Relaxed point defects in ZrNi2Si2 (I4/mmm)

Each is one defect in a periodic cell, named by the atoms that it adds and removes. Nearby atoms may have rearranged, and its site needn't be the most stable one. Unless it was free, the lattice is the bulk crystal's, which may come from another functional.

One interstitial H atom (HNi4Si4Zr2), relaxed in r2SCAN with the lattice free:
11
Lattice="3.7855 3.7709 0 -1.8921 1.8848 -4.8288 -7.5686 7.5393 -9.6575" pbc="T T T"
Ni -5.618 11.396 -12.124
Si -5.622 9.518 -10.85
H -5.619 7.625 -8.833
Si -5.614 5.672 -8.495
Ni -3.726 5.741 -7.273
Ni -1.834 7.626 -7.212
Si -3.723 3.848 -6.021
Zr -1.81 5.742 -4.869
Si 0.053 3.924 -3.666
Ni 0.058 1.971 -2.425
Zr 0.033 0.085 -0.04
